Relaxed point defects in Al2Ge3Se2 (R-3m)

Each is one defect in a periodic cell, named by the atoms that it adds and removes. Nearby atoms may have rearranged, and its site needn't be the most stable one. Unless it was free, the lattice is the bulk crystal's, which may come from another functional.

One Se vacancy (Al28Ge42Se27), relaxed in r2SCAN+rVV10:
97
Lattice="-9.7083 -3.3631 0 7.7667 -6.7261 0 -1.9417 1.121 25.7433" pbc="T T T"
Ge -3.894 -6.716 1.172
Ge -0.003 -6.74 1.172
Ge 3.884 -6.726 1.197
Ge -9.714 -3.359 1.214
Ge -5.818 -3.359 1.216
Ge -1.927 -3.359 1.173
Ge 1.942 -3.37 1.215
Ge -1.953 -7.835 2.06
Ge 1.94 -7.84 2.074
Ge -7.766 -4.484 2.074
Ge -3.867 -4.48 2.06
Ge -0.004 -4.499 2.06
Ge 3.891 -4.485 2.074
Ge -1.946 -1.126 2.073
Al -1.946 -7.839 4.512
Al 1.939 -7.841 4.52
Al -7.766 -4.484 4.519
Al -3.873 -4.484 4.512
Al -0.004 -4.492 4.511
Al 3.891 -4.484 4.52
Al -1.945 -1.127 4.52
Se -0.005 -8.964 5.573
Se -5.818 -5.602 5.573
Se -1.941 -5.605 5.588
Se 1.943 -5.599 5.578
Se 5.83 -5.609 5.578
Se -3.888 -2.244 5.578
Se 0 -2.249 5.573
Se -1.942 -7.846 8.94
Se 1.943 -7.845 8.938
Se -7.766 -4.484 8.938
Se -3.883 -4.484 8.94
Se 0 -4.486 8.939
Se 3.881 -4.483 8.938
Se -1.942 -1.121 8.939
Al -5.825 -5.605 10
Al -1.942 -5.605 10
Al 1.942 -5.605 10.002
Al 5.823 -5.604 9.996
Al -7.765 -2.241 9.996
Al -3.884 -2.242 10
Al 0 -2.244 9.996
Ge -5.824 -5.606 12.444
Ge -1.942 -5.604 12.444
Ge 1.942 -5.605 12.447
Ge 5.823 -5.603 12.439
Ge -7.764 -2.241 12.438
Ge -3.885 -2.242 12.444
Ge 0 -2.244 12.438
Ge -3.882 -6.727 13.333
Ge -0.001 -6.727 13.333
Ge 3.885 -6.726 13.333
Ge -9.708 -3.363 13.319
Ge -5.826 -3.364 13.333
Ge -1.942 -3.361 13.333
Ge 1.941 -3.361 13.333
Al -3.884 -6.728 15.778
Al 0.001 -6.73 15.777
Al 3.886 -6.723 15.777
Al -9.708 -3.363 15.759
Al -5.827 -3.362 15.778
Al -1.94 -3.362 15.778
Al 1.938 -3.362 15.777
Se -1.942 -7.858 16.834
Se -7.776 -4.479 16.835
Se -3.883 -4.484 16.834
Se -0.001 -4.488 16.833
Se 3.88 -4.481 16.833
Se -5.821 -1.12 16.833
Se -1.933 -1.116 16.835
Se -5.887 -3.377 20.15
Se -1.923 -3.304 20.149
Se -3.838 -6.777 20.151
Se -0.022 -6.785 20.152
Se 1.901 -3.308 20.154
Se -3.821 0.01 20.153
Al -1.929 -8.077 21.178
Al -3.885 -4.487 21.164
Al -0.016 -4.498 21.173
Al 3.879 -4.458 21.173
Al -7.97 -4.368 21.177
Al -5.804 -1.13 21.172
Al -1.763 -1.012 21.182
Ge -1.94 -7.877 23.636
Ge -7.793 -4.468 23.635
Ge -3.883 -4.485 23.61
Ge 0.006 -4.484 23.621
Ge 3.88 -4.489 23.621
Ge -5.829 -1.116 23.621
Ge -1.915 -1.105 23.641
Ge -5.833 -5.602 24.468
Ge -1.94 -5.613 24.468
Ge 1.941 -5.605 24.506
Ge 5.818 -5.598 24.527
Ge 0.001 -2.251 24.528
Ge -7.758 -2.238 24.53
Ge -3.878 -2.237 24.468
